Relaxed structures from a DFT study of these cases:
- a 2-atom Re cluster on Si(111), with one H on each top Si atom
- a single Re adatom on Si(111), with one H on each top Si atom
- a 3-atom Re cluster on Si(111), with one H on each top Si atom

They can include metastable forms and reference structures, such as a clean host or a free molecule. Learned potentials proposed many of the starting structures, and made any amorphous part.

A slab (H18ReSi54, net moment 1 μB), relaxed in r2SCAN+rVV10 with the first 27 atoms held:
73
Lattice="11.531 0 0 -5.7655 9.9861 0 0 0 28.5" pbc="T T F"
H 1.922 1.11 2
H 5.766 1.11 2
H 9.609 1.11 2
H 0 4.438 2
H 3.844 4.438 2
H 7.687 4.438 2
H -1.922 7.767 2
H 1.922 7.767 2
H 5.766 7.767 2
Si 1.922 1.11 3.496
Si 5.766 1.11 3.496
Si 9.609 1.11 3.496
Si 0 4.438 3.496
Si 3.844 4.438 3.496
Si 7.687 4.438 3.496
Si -1.922 7.767 3.496
Si 1.922 7.767 3.496
Si 5.766 7.767 3.496
Si 0 0 4.28
Si 3.844 0 4.28
Si 7.687 0 4.28
Si -1.922 3.329 4.28
Si 1.922 3.329 4.28
Si 5.766 3.329 4.28
Si -3.844 6.657 4.28
Si 0 6.657 4.28
Si 3.844 6.657 4.28
Si -0.005 0.009 6.636
Si 3.831 0.003 6.631
Si 7.679 0.005 6.616
Si -1.923 3.338 6.63
Si 1.927 3.326 6.646
Si 5.756 3.338 6.631
Si -0.008 6.654 6.63
Si 3.834 6.657 6.636
Si 7.678 6.663 6.639
Si -0.012 2.23 7.444
Si 3.851 2.215 7.449
Si 7.681 2.224 7.383
Si -1.934 5.555 7.439
Si 1.907 5.553 7.444
Si 5.754 5.554 7.439
Si -3.855 8.883 7.439
Si -0.007 8.879 7.384
Si 3.827 8.886 7.4
Si 7.675 2.197 9.707
Si 0.014 8.897 9.708
Si 3.847 8.874 9.736
Si 3.802 2.243 9.829
Si 0.012 2.25 9.81
Si 1.901 5.524 9.809
Si -1.953 5.566 9.799
Si 5.763 5.552 9.8
Si -3.849 8.876 9.799
Si 5.715 1.138 10.513
Si 9.654 1.129 10.521
Si 1.928 7.718 10.529
Si 1.898 1.101 10.594
Si 7.672 4.399 10.553
Si -0.042 4.463 10.596
Si 3.839 4.464 10.593
Si -1.896 7.8 10.554
Si 5.744 7.78 10.582
Re 7.683 0.005 11.293
H 7.672 4.368 12.047
H -1.87 7.815 12.048
H 1.891 1.107 12.087
H -0.042 4.463 12.089
H 3.83 4.468 12.087
H 5.716 7.796 12.074
H 7.702 1.081 12.548
H 2.861 9.447 12.536
H 0.998 9.44 12.552

A slab (H18ReSi54, net moment 1 μB), relaxed in r2SCAN+rVV10 with the first 27 atoms held:
73
Lattice="11.531 0 0 -5.7655 9.9861 0 0 0 28.5" pbc="T T F"
H 1.922 1.11 2
H 5.766 1.11 2
H 9.609 1.11 2
H 0 4.438 2
H 3.844 4.438 2
H 7.687 4.438 2
H -1.922 7.767 2
H 1.922 7.767 2
H 5.766 7.767 2
Si 1.922 1.11 3.496
Si 5.766 1.11 3.496
Si 9.609 1.11 3.496
Si 0 4.438 3.496
Si 3.844 4.438 3.496
Si 7.687 4.438 3.496
Si -1.922 7.767 3.496
Si 1.922 7.767 3.496
Si 5.766 7.767 3.496
Si 0 0 4.28
Si 3.844 0 4.28
Si 7.687 0 4.28
Si -1.922 3.329 4.28
Si 1.922 3.329 4.28
Si 5.766 3.329 4.28
Si -3.844 6.657 4.28
Si 0 6.657 4.28
Si 3.844 6.657 4.28
Si 3.834 0.019 6.64
Si 11.528 0.001 6.637
Si -1.913 3.333 6.63
Si 1.919 3.329 6.626
Si 5.76 3.336 6.624
Si 3.826 6.669 6.624
Si 7.676 6.659 6.641
Si 1.92 9.977 6.625
Si -0.012 6.653 6.651
Si 0.003 2.22 7.435
Si 3.84 2.248 7.442
Si 7.69 2.216 7.364
Si 1.923 5.538 7.428
Si 5.733 5.558 7.4
Si -3.846 8.883 7.432
Si -0.013 8.888 7.425
Si 3.839 8.883 7.44
Si -1.943 5.543 7.459
Si 7.713 2.202 9.682
Si 5.766 5.595 9.73
Si 0.026 2.214 9.794
Si 3.889 2.236 9.784
Si -1.891 5.544 9.838
Si 1.963 5.512 9.783
Si -0.019 8.824 9.786
Si -3.849 8.902 9.788
Si 3.835 8.894 9.802
Si 5.834 1.039 10.534
Si 7.667 4.471 10.538
Si 1.921 7.746 10.549
Si 1.973 1.132 10.566
Si 9.606 1.139 10.555
Si 0.037 4.427 10.576
Si -1.956 7.768 10.581
Si 5.771 7.794 10.568
Si 3.884 4.823 10.984
Re 5.729 3.297 11.128
H 9.556 1.167 12.048
H 1.889 7.751 12.042
H 1.954 1.125 12.06
H 0.048 4.429 12.071
H -1.942 7.792 12.075
H 5.787 7.769 12.061
H 3.634 5.689 12.183
H 6.609 2.835 12.464
H 4.881 3.478 12.547

A slab (H18ReSi54, net moment 1 μB), relaxed in r2SCAN+rVV10 with the first 27 atoms held:
73
Lattice="11.531 0 0 -5.7655 9.9861 0 0 0 28.5" pbc="T T F"
H 1.922 1.11 2
H 5.766 1.11 2
H 9.609 1.11 2
H 0 4.438 2
H 3.844 4.438 2
H 7.687 4.438 2
H -1.922 7.767 2
H 1.922 7.767 2
H 5.766 7.767 2
Si 1.922 1.11 3.496
Si 5.766 1.11 3.496
Si 9.609 1.11 3.496
Si 0 4.438 3.496
Si 3.844 4.438 3.496
Si 7.687 4.438 3.496
Si -1.922 7.767 3.496
Si 1.922 7.767 3.496
Si 5.766 7.767 3.496
Si 0 0 4.28
Si 3.844 0 4.28
Si 7.687 0 4.28
Si -1.922 3.329 4.28
Si 1.922 3.329 4.28
Si 5.766 3.329 4.28
Si -3.844 6.657 4.28
Si 0 6.657 4.28
Si 3.844 6.657 4.28
Si 0.009 0.005 6.627
Si 3.835 0.005 6.628
Si 7.687 0 6.607
Si -1.912 3.333 6.627
Si 1.923 3.328 6.647
Si 5.757 3.333 6.628
Si 0.001 6.647 6.627
Si 3.844 6.647 6.627
Si -3.843 6.657 6.634
Si -0.005 2.215 7.434
Si 3.85 2.216 7.436
Si 7.688 2.217 7.358
Si -1.92 5.547 7.423
Si 5.766 5.547 7.423
Si 1.923 5.554 7.434
Si -3.843 8.877 7.423
Si 0.002 8.877 7.359
Si 3.842 8.877 7.357
Si 7.687 2.212 9.675
Si 0.006 8.88 9.676
Si 3.841 8.878 9.674
Si 0.031 2.236 9.805
Si 3.813 2.237 9.807
Si 1.922 5.513 9.805
Si -1.93 5.553 9.779
Si 5.775 5.553 9.779
Si -3.843 8.866 9.779
Si 5.724 1.133 10.446
Si 9.65 1.132 10.449
Si 7.688 4.405 10.534
Si 1.923 7.72 10.451
Si -1.892 7.784 10.534
Si 5.739 7.783 10.535
Si 1.922 1.085 10.572
Si -0.021 4.45 10.571
Si 3.865 4.451 10.573
Re 7.688 0 11.226
H 7.688 4.361 12.027
H -1.855 7.805 12.027
H 5.7 7.805 12.029
H 1.921 1.088 12.066
H -0.017 4.448 12.065
H 3.862 4.45 12.066
H 7.684 1.088 12.472
H 0.979 9.447 12.473
H 2.861 9.446 12.476

A slab (H18ReSi54, net moment 1 μB), relaxed in PBEsol with the first 27 atoms held:
73
Lattice="11.531 0 0 -5.7655 9.9861 0 0 0 28.5" pbc="T T F"
H 1.922 1.11 2
H 5.766 1.11 2
H 9.609 1.11 2
H 0 4.438 2
H 3.844 4.438 2
H 7.687 4.438 2
H -1.922 7.767 2
H 1.922 7.767 2
H 5.766 7.767 2
Si 1.922 1.11 3.496
Si 5.766 1.11 3.496
Si 9.609 1.11 3.496
Si 0 4.438 3.496
Si 3.844 4.438 3.496
Si 7.687 4.438 3.496
Si -1.922 7.767 3.496
Si 1.922 7.767 3.496
Si 5.766 7.767 3.496
Si 0 0 4.28
Si 3.844 0 4.28
Si 7.687 0 4.28
Si -1.922 3.329 4.28
Si 1.922 3.329 4.28
Si 5.766 3.329 4.28
Si -3.844 6.657 4.28
Si 0 6.657 4.28
Si 3.844 6.657 4.28
Si 0.011 0.006 6.624
Si 3.833 0.006 6.625
Si 7.687 0 6.606
Si -1.911 3.335 6.624
Si 1.922 3.329 6.644
Si 5.755 3.335 6.625
Si 0 6.645 6.624
Si 3.844 6.645 6.624
Si -3.843 6.657 6.631
Si 7.687 2.219 7.344
Si 0 8.877 7.344
Si 3.843 8.877 7.344
Si -0.006 2.215 7.426
Si 3.85 2.215 7.427
Si -1.922 5.548 7.416
Si 5.766 5.548 7.416
Si 1.922 5.555 7.426
Si -3.843 8.876 7.416
Si 7.687 2.216 9.659
Si 0.003 8.878 9.659
Si 3.841 8.878 9.659
Si 0.038 2.241 9.793
Si 3.805 2.241 9.794
Si 1.922 5.504 9.794
Si -1.933 5.554 9.769
Si 5.777 5.554 9.769
Si -3.843 8.864 9.769
Si 5.719 1.136 10.427
Si 9.655 1.136 10.429
Si 1.922 7.714 10.43
Si 7.687 4.404 10.523
Si -1.892 7.784 10.523
Si 5.737 7.784 10.523
Si 1.921 1.08 10.561
Si -0.025 4.453 10.561
Si 3.869 4.453 10.561
Re 7.687 0 11.179
H 7.687 4.358 12.028
H -1.853 7.807 12.028
H 5.697 7.807 12.028
H 1.921 1.089 12.066
H -0.018 4.448 12.066
H 3.861 4.449 12.066
H 7.686 1.082 12.439
H 0.985 9.447 12.439
H 2.857 9.447 12.44

A slab (H18ReSi54, net moment 1 μB), relaxed in rev-vdW-DF2 with the first 27 atoms held:
73
Lattice="11.531 0 0 -5.7655 9.9861 0 0 0 28.5" pbc="T T F"
H 1.922 1.11 2
H 5.766 1.11 2
H 9.609 1.11 2
H 0 4.438 2
H 3.844 4.438 2
H 7.687 4.438 2
H -1.922 7.767 2
H 1.922 7.767 2
H 5.766 7.767 2
Si 1.922 1.11 3.496
Si 5.766 1.11 3.496
Si 9.609 1.11 3.496
Si 0 4.438 3.496
Si 3.844 4.438 3.496
Si 7.687 4.438 3.496
Si -1.922 7.767 3.496
Si 1.922 7.767 3.496
Si 5.766 7.767 3.496
Si 0 0 4.28
Si 3.844 0 4.28
Si 7.687 0 4.28
Si -1.922 3.329 4.28
Si 1.922 3.329 4.28
Si 5.766 3.329 4.28
Si -3.844 6.657 4.28
Si 0 6.657 4.28
Si 3.844 6.657 4.28
Si 0.009 0.005 6.636
Si 3.835 0.005 6.636
Si 7.687 0 6.616
Si -1.913 3.334 6.636
Si 5.757 3.334 6.636
Si 0 6.647 6.636
Si 3.844 6.647 6.636
Si -3.843 6.657 6.643
Si 1.922 3.329 6.653
Si -0.005 2.216 7.448
Si 3.849 2.216 7.448
Si 7.688 2.216 7.374
Si -1.921 5.548 7.439
Si 5.765 5.548 7.439
Si 1.922 5.554 7.448
Si -3.844 8.877 7.439
Si 0.003 8.878 7.374
Si 3.841 8.878 7.374
Si 7.687 2.212 9.698
Si 0.006 8.881 9.698
Si 3.837 8.88 9.699
Si 0.035 2.24 9.825
Si 3.808 2.24 9.826
Si 1.921 5.508 9.825
Si -1.932 5.554 9.803
Si 5.775 5.553 9.803
Si -3.844 8.866 9.803
Si 5.718 1.137 10.486
Si 9.656 1.137 10.49
Si 1.922 7.713 10.491
Si 1.921 1.083 10.605
Si 7.687 4.404 10.567
Si -0.023 4.452 10.604
Si 3.866 4.452 10.605
Si -1.892 7.785 10.567
Si 5.736 7.784 10.566
Re 7.686 0.001 11.271
H 1.92 1.089 12.109
H -0.018 4.449 12.109
H 3.861 4.45 12.109
H 7.687 4.36 12.07
H -1.855 7.806 12.07
H 5.698 7.806 12.07
H 7.687 1.092 12.529
H 0.977 9.442 12.53
H 2.867 9.441 12.528

A slab (H18Re2Si54, net moment 2 μB), relaxed in r2SCAN+rVV10 with the first 27 atoms held:
74
Lattice="11.531 0 0 -5.7655 9.9861 0 0 0 28.5" pbc="T T F"
H 1.922 1.11 2
H 5.766 1.11 2
H 9.609 1.11 2
H 0 4.438 2
H 3.844 4.438 2
H 7.687 4.438 2
H -1.922 7.767 2
H 1.922 7.767 2
H 5.766 7.767 2
Si 1.922 1.11 3.496
Si 5.766 1.11 3.496
Si 9.609 1.11 3.496
Si 0 4.438 3.496
Si 3.844 4.438 3.496
Si 7.687 4.438 3.496
Si -1.922 7.767 3.496
Si 1.922 7.767 3.496
Si 5.766 7.767 3.496
Si 0 0 4.28
Si 3.844 0 4.28
Si 7.687 0 4.28
Si -1.922 3.329 4.28
Si 1.922 3.329 4.28
Si 5.766 3.329 4.28
Si -3.844 6.657 4.28
Si 0 6.657 4.28
Si 3.844 6.657 4.28
Si 0.015 0.009 6.643
Si 3.832 0.004 6.632
Si 7.694 -0.001 6.633
Si 1.918 3.33 6.642
Si 5.763 3.333 6.638
Si 9.602 3.309 6.628
Si -0.044 6.637 6.621
Si 3.839 6.674 6.637
Si 7.659 6.668 6.628
Si 3.842 2.223 7.432
Si 7.676 2.215 7.44
Si -1.973 5.527 7.39
Si 1.896 5.573 7.391
Si 5.746 5.552 7.443
Si -0.006 8.859 7.363
Si 3.853 8.894 7.441
Si -0.003 2.229 7.45
Si -3.835 8.877 7.46
Si -1.96 5.538 9.723
Si 1.976 5.588 9.725
Si 0.052 8.887 9.685
Si 3.856 2.213 9.787
Si 7.699 2.221 9.8
Si 0.044 2.264 9.815
Si 5.759 5.568 9.804
Si -3.76 8.878 9.829
Si 3.934 8.942 9.799
Si 5.775 1.087 10.535
Si 1.945 1.117 10.584
Si 9.644 1.164 10.583
Si 3.843 4.431 10.552
Si 7.674 4.445 10.551
Si -0.058 4.475 10.56
Si -1.879 7.696 10.633
Si 5.822 7.787 10.582
Si 2.049 7.885 10.654
H 5.743 1.002 12.035
H 7.704 4.464 12.044
H 1.953 1.137 12.078
H 9.626 1.154 12.077
H 3.77 4.436 12.051
Re 1.135 5.945 12.075
H 5.792 7.783 12.076
Re 0.065 7.914 12.073
H 0.395 4.928 13.176
H 1.855 5.982 13.575
H 0.144 8.29 13.701

A slab (H18Re2Si54, net moment 2 μB), relaxed in r2SCAN+rVV10 with the first 27 atoms held:
74
Lattice="11.531 0 0 -5.7655 9.9861 0 0 0 28.5" pbc="T T F"
H 1.922 1.11 2
H 5.766 1.11 2
H 9.609 1.11 2
H 0 4.438 2
H 3.844 4.438 2
H 7.687 4.438 2
H -1.922 7.767 2
H 1.922 7.767 2
H 5.766 7.767 2
Si 1.922 1.11 3.496
Si 5.766 1.11 3.496
Si 9.609 1.11 3.496
Si 0 4.438 3.496
Si 3.844 4.438 3.496
Si 7.687 4.438 3.496
Si -1.922 7.767 3.496
Si 1.922 7.767 3.496
Si 5.766 7.767 3.496
Si 0 0 4.28
Si 3.844 0 4.28
Si 7.687 0 4.28
Si -1.922 3.329 4.28
Si 1.922 3.329 4.28
Si 5.766 3.329 4.28
Si -3.844 6.657 4.28
Si 0 6.657 4.28
Si 3.844 6.657 4.28
Si 0.02 0.008 6.638
Si 3.832 0.003 6.625
Si 1.923 3.328 6.635
Si 5.766 3.328 6.632
Si 9.607 3.307 6.626
Si -0.041 6.635 6.616
Si 3.849 6.673 6.629
Si 7.666 6.663 6.625
Si 1.934 9.983 6.626
Si -0.003 8.856 7.345
Si 0.007 2.227 7.442
Si 3.848 2.218 7.421
Si 7.682 2.208 7.424
Si -1.964 5.524 7.385
Si 5.753 5.546 7.428
Si 1.905 5.571 7.369
Si -3.83 8.87 7.449
Si 3.863 8.89 7.424
Si -1.97 5.517 9.718
Si 1.968 5.581 9.691
Si 0.056 8.875 9.656
Si 3.86 2.206 9.773
Si 7.7 2.204 9.778
Si 0.05 2.263 9.806
Si 5.756 5.559 9.785
Si -3.748 8.867 9.816
Si 3.955 8.945 9.778
Si 5.781 1.071 10.509
Si 3.837 4.428 10.524
Si 7.662 4.42 10.526
Si -0.055 4.473 10.544
Si 1.952 1.107 10.564
Si 9.654 1.161 10.557
Si -1.873 7.672 10.614
Si 5.835 7.774 10.56
Si 2.068 7.882 10.601
H 5.76 0.974 12.009
H 9.634 1.137 12.05
H 3.758 4.445 12.023
H 7.697 4.437 12.02
Re 1.169 5.96 12.025
Re 0.086 7.924 12.023
H 1.969 1.125 12.058
H 5.801 7.767 12.053
H 0.469 4.943 13.159
H 1.955 6.045 13.493
H 0.193 8.332 13.644

A slab (H18Re2Si54, net moment 2 μB), relaxed in PBEsol with the first 27 atoms held:
74
Lattice="11.531 0 0 -5.7655 9.9861 0 0 0 28.5" pbc="T T F"
H 1.922 1.11 2
H 5.766 1.11 2
H 9.609 1.11 2
H 0 4.438 2
H 3.844 4.438 2
H 7.687 4.438 2
H -1.922 7.767 2
H 1.922 7.767 2
H 5.766 7.767 2
Si 1.922 1.11 3.496
Si 5.766 1.11 3.496
Si 9.609 1.11 3.496
Si 0 4.438 3.496
Si 3.844 4.438 3.496
Si 7.687 4.438 3.496
Si -1.922 7.767 3.496
Si 1.922 7.767 3.496
Si 5.766 7.767 3.496
Si 0 0 4.28
Si 3.844 0 4.28
Si 7.687 0 4.28
Si -1.922 3.329 4.28
Si 1.922 3.329 4.28
Si 5.766 3.329 4.28
Si -3.844 6.657 4.28
Si 0 6.657 4.28
Si 3.844 6.657 4.28
Si 0.022 0.01 6.635
Si 3.829 0.008 6.624
Si 1.925 3.324 6.633
Si 5.764 3.328 6.633
Si 9.604 3.301 6.625
Si -0.053 6.631 6.61
Si 3.851 6.676 6.626
Si 7.66 6.662 6.625
Si 1.936 9.984 6.623
Si 1.899 5.571 7.338
Si -0.005 8.855 7.322
Si 0.007 2.229 7.439
Si 3.85 2.22 7.433
Si 7.678 2.207 7.426
Si -1.972 5.518 7.382
Si 5.748 5.545 7.431
Si -3.829 8.87 7.445
Si 3.866 8.893 7.415
Si 1.962 5.597 9.65
Si 0.072 8.868 9.627
Si -1.986 5.505 9.714
Si 3.863 2.211 9.79
Si 7.696 2.196 9.78
Si 0.06 2.278 9.799
Si 5.744 5.562 9.787
Si -3.726 8.866 9.807
Si 3.985 8.963 9.762
Si 5.784 1.048 10.508
Si 9.664 1.176 10.546
Si 3.812 4.446 10.522
Si 7.646 4.414 10.522
Si -0.058 4.486 10.544
Si 5.855 7.778 10.549
Si 1.952 1.104 10.556
Si -1.856 7.657 10.599
Si 2.104 7.896 10.586
H 5.777 0.902 12.021
H 7.687 4.434 12.027
H 3.687 4.508 12.034
Re 1.197 5.987 11.967
Re 0.105 7.954 11.975
H 1.957 1.115 12.062
H 9.646 1.139 12.05
H 5.812 7.779 12.054
H 0.534 4.954 13.12
H 1.978 6.076 13.443
H 0.222 8.39 13.596

A slab (H18Re2Si54, net moment 2 μB), relaxed in rev-vdW-DF2 with the first 27 atoms held:
74
Lattice="11.531 0 0 -5.7655 9.9861 0 0 0 28.5" pbc="T T F"
H 1.922 1.11 2
H 5.766 1.11 2
H 9.609 1.11 2
H 0 4.438 2
H 3.844 4.438 2
H 7.687 4.438 2
H -1.922 7.767 2
H 1.922 7.767 2
H 5.766 7.767 2
Si 1.922 1.11 3.496
Si 5.766 1.11 3.496
Si 9.609 1.11 3.496
Si 0 4.438 3.496
Si 3.844 4.438 3.496
Si 7.687 4.438 3.496
Si -1.922 7.767 3.496
Si 1.922 7.767 3.496
Si 5.766 7.767 3.496
Si 0 0 4.28
Si 3.844 0 4.28
Si 7.687 0 4.28
Si -1.922 3.329 4.28
Si 1.922 3.329 4.28
Si 5.766 3.329 4.28
Si -3.844 6.657 4.28
Si 0 6.657 4.28
Si 3.844 6.657 4.28
Si 0.02 0.008 6.646
Si 3.831 0.005 6.634
Si 1.923 3.328 6.644
Si 5.767 3.329 6.642
Si 9.607 3.305 6.635
Si -0.045 6.634 6.624
Si 3.849 6.674 6.639
Si 7.664 6.663 6.634
Si 1.934 9.983 6.636
Si 3.848 2.219 7.44
Si 7.683 2.208 7.442
Si -1.966 5.522 7.403
Si 5.753 5.547 7.447
Si 1.901 5.572 7.383
Si -0.004 8.855 7.36
Si 3.863 8.891 7.441
Si 0.007 2.227 7.458
Si -3.83 8.87 7.465
Si -1.969 5.514 9.745
Si 1.963 5.588 9.716
Si 0.065 8.87 9.681
Si 3.863 2.209 9.8
Si 7.702 2.203 9.804
Si 0.056 2.266 9.828
Si 5.756 5.561 9.811
Si -3.737 8.869 9.839
Si 3.97 8.951 9.801
Si 5.785 1.067 10.541
Si 1.957 1.108 10.596
Si 9.66 1.167 10.589
Si 3.834 4.433 10.556
Si 7.662 4.42 10.56
Si -0.058 4.469 10.594
Si 5.847 7.776 10.593
Si 2.086 7.891 10.647
Si -1.871 7.662 10.657
H 5.765 0.979 12.052
H 1.969 1.125 12.1
H 9.641 1.141 12.092
H 3.764 4.446 12.066
H 7.696 4.436 12.064
Re 1.184 5.972 12.065
H 5.811 7.772 12.097
Re 0.088 7.944 12.068
H 0.523 4.946 13.234
H 2.015 6.091 13.521
H 0.176 8.374 13.699

A slab (H18Re3Si54, net moment 1 μB), relaxed in r2SCAN+rVV10 with the first 27 atoms held:
75
Lattice="11.531 0 0 -5.7655 9.9861 0 0 0 28.5" pbc="T T F"
H 1.922 1.11 2
H 5.766 1.11 2
H 9.609 1.11 2
H 0 4.438 2
H 3.844 4.438 2
H 7.687 4.438 2
H -1.922 7.767 2
H 1.922 7.767 2
H 5.766 7.767 2
Si 1.922 1.11 3.496
Si 5.766 1.11 3.496
Si 9.609 1.11 3.496
Si 0 4.438 3.496
Si 3.844 4.438 3.496
Si 7.687 4.438 3.496
Si -1.922 7.767 3.496
Si 1.922 7.767 3.496
Si 5.766 7.767 3.496
Si 0 0 4.28
Si 3.844 0 4.28
Si 7.687 0 4.28
Si -1.922 3.329 4.28
Si 1.922 3.329 4.28
Si 5.766 3.329 4.28
Si -3.844 6.657 4.28
Si 0 6.657 4.28
Si 3.844 6.657 4.28
Si 3.837 0.014 6.642
Si 7.659 0.019 6.647
Si 11.48 0.02 6.619
Si 1.924 3.327 6.641
Si 5.766 3.318 6.641
Si 9.608 3.32 6.632
Si -3.816 6.658 6.621
Si 0.014 6.667 6.634
Si 3.842 6.66 6.632
Si -3.897 8.898 7.332
Si 0.001 2.223 7.438
Si -1.897 5.534 7.398
Si 1.927 5.547 7.434
Si 5.787 5.558 7.366
Si 3.807 8.879 7.42
Si 3.837 2.227 7.469
Si 7.687 2.243 7.48
Si -0.018 8.88 7.455
Si -3.76 8.819 9.644
Si -1.866 5.497 9.737
Si 5.806 5.552 9.699
Si 0.062 2.143 9.797
Si 3.872 2.221 9.846
Si 1.94 5.537 9.793
Si -0.022 8.879 9.821
Si 3.766 8.895 9.775
Si 7.689 2.272 9.865
Si 0.036 4.377 10.545
Si -1.92 7.693 10.518
Si 5.678 7.791 10.532
Si 1.998 1.034 10.608
Si 5.787 1.109 10.607
Si 9.619 1.124 10.577
Si 3.893 4.474 10.554
Si 1.886 7.751 10.57
Si 7.738 4.514 10.669
H 0.004 4.414 12.04
H 5.764 1.1 12.101
H 9.634 1.093 12.071
H 3.941 4.54 12.052
Re 6.848 6.271 12.143
H 1.916 7.756 12.065
Re -4.607 9.258 12.087
Re -3.063 7.733 12.742
H 1.107 0.546 13.16
H 5.751 9.071 13.254
H 6.521 5.9 13.724
H -2.863 7.688 14.421

A slab (H18Re3Si54, net moment 1 μB), relaxed in r2SCAN+rVV10 with the first 27 atoms held:
75
Lattice="11.531 0 0 -5.7655 9.9861 0 0 0 28.5" pbc="T T F"
H 1.922 1.11 2
H 5.766 1.11 2
H 9.609 1.11 2
H 0 4.438 2
H 3.844 4.438 2
H 7.687 4.438 2
H -1.922 7.767 2
H 1.922 7.767 2
H 5.766 7.767 2
Si 1.922 1.11 3.496
Si 5.766 1.11 3.496
Si 9.609 1.11 3.496
Si 0 4.438 3.496
Si 3.844 4.438 3.496
Si 7.687 4.438 3.496
Si -1.922 7.767 3.496
Si 1.922 7.767 3.496
Si 5.766 7.767 3.496
Si 0 0 4.28
Si 3.844 0 4.28
Si 7.687 0 4.28
Si -1.922 3.329 4.28
Si 1.922 3.329 4.28
Si 5.766 3.329 4.28
Si -3.844 6.657 4.28
Si 0 6.657 4.28
Si 3.844 6.657 4.28
Si 3.835 0.009 6.639
Si 7.661 0.025 6.639
Si 11.485 0.017 6.614
Si 1.929 3.322 6.637
Si 5.765 3.315 6.638
Si 9.609 3.317 6.624
Si -3.812 6.658 6.615
Si 0.02 6.664 6.629
Si 3.843 6.659 6.625
Si 5.793 5.556 7.347
Si -3.894 8.891 7.338
Si 0.004 2.218 7.422
Si -1.891 5.529 7.381
Si 1.934 5.542 7.424
Si -0.011 8.881 7.436
Si 3.809 8.879 7.399
Si 3.842 2.22 7.468
Si 7.69 2.243 7.473
Si -3.734 8.83 9.648
Si -1.85 5.475 9.712
Si 5.826 5.555 9.67
Si 3.768 8.889 9.745
Si 0.074 2.128 9.773
Si 3.884 2.238 9.849
Si 1.946 5.534 9.778
Si -0.002 8.891 9.794
Si 7.701 2.274 9.858
Si 0.053 4.356 10.518
Si 3.912 4.491 10.534
Si -1.878 7.676 10.455
Si 1.895 7.75 10.546
Si 5.688 7.798 10.483
Si 2.014 1.04 10.6
Si 5.798 1.114 10.595
Si 9.632 1.111 10.553
Si 7.748 4.519 10.649
H 9.656 1.073 12.046
H 0.013 4.396 12.013
H 3.977 4.56 12.031
H 1.928 7.763 12.039
H 5.785 1.084 12.088
Re 6.803 6.25 12.106
Re -4.633 9.276 12.054
Re -3.084 7.727 12.628
H 1.113 0.568 13.129
H 5.736 9.079 13.236
H 6.534 5.883 13.704
H -2.827 7.673 14.291

A slab (H18Re3Si54, net moment 1 μB), relaxed in r2SCAN+rVV10 with the first 27 atoms held:
75
Lattice="11.531 0 0 -5.7655 9.9861 0 0 0 28.5" pbc="T T F"
H 1.922 1.11 2
H 5.766 1.11 2
H 9.609 1.11 2
H 0 4.438 2
H 3.844 4.438 2
H 7.687 4.438 2
H -1.922 7.767 2
H 1.922 7.767 2
H 5.766 7.767 2
Si 1.922 1.11 3.496
Si 5.766 1.11 3.496
Si 9.609 1.11 3.496
Si 0 4.438 3.496
Si 3.844 4.438 3.496
Si 7.687 4.438 3.496
Si -1.922 7.767 3.496
Si 1.922 7.767 3.496
Si 5.766 7.767 3.496
Si 0 0 4.28
Si 3.844 0 4.28
Si 7.687 0 4.28
Si -1.922 3.329 4.28
Si 1.922 3.329 4.28
Si 5.766 3.329 4.28
Si -3.844 6.657 4.28
Si 0 6.657 4.28
Si 3.844 6.657 4.28
Si 7.666 0.003 6.63
Si 1.932 3.294 6.612
Si 5.777 3.344 6.628
Si 9.6 3.325 6.63
Si 0.006 6.662 6.631
Si 3.854 6.688 6.607
Si -5.761 9.981 6.619
Si -3.85 6.684 6.65
Si -1.9 9.98 6.654
Si 1.956 5.524 7.312
Si -0.005 2.206 7.38
Si 3.87 2.23 7.406
Si 7.68 2.215 7.428
Si -1.923 5.552 7.4
Si 5.744 5.568 7.413
Si 3.831 8.898 7.386
Si -3.839 8.912 7.471
Si 0.014 8.86 7.486
Si 1.711 5.483 9.59
Si -0.043 2.126 9.705
Si -2.023 5.606 9.748
Si 3.786 8.775 9.716
Si 3.858 2.217 9.755
Si 7.662 2.167 9.784
Si 5.834 5.617 9.751
Si 0.035 8.816 9.871
Si -3.829 8.941 9.861
Si -0.206 4.364 10.399
Si 9.576 1.004 10.526
Si 7.675 4.394 10.529
Si 5.734 1.059 10.581
Si 1.93 7.614 10.61
Si -1.93 7.783 10.609
Si 5.769 7.855 10.57
Si 1.905 1.129 10.775
Si 4.175 4.204 10.887
Re 1.862 3.484 11.061
H 9.617 1.011 12.019
H 7.743 4.446 12.018
H 5.72 1.127 12.073
Re 2.478 5.794 12.074
Re 4.798 6.171 12.053
H -1.95 7.709 12.1
H 1.689 4.097 12.679
H 5.498 5.116 13.102
H 1.649 6.657 13.239
H 5.373 7.046 13.36
H 3.576 5.749 13.454
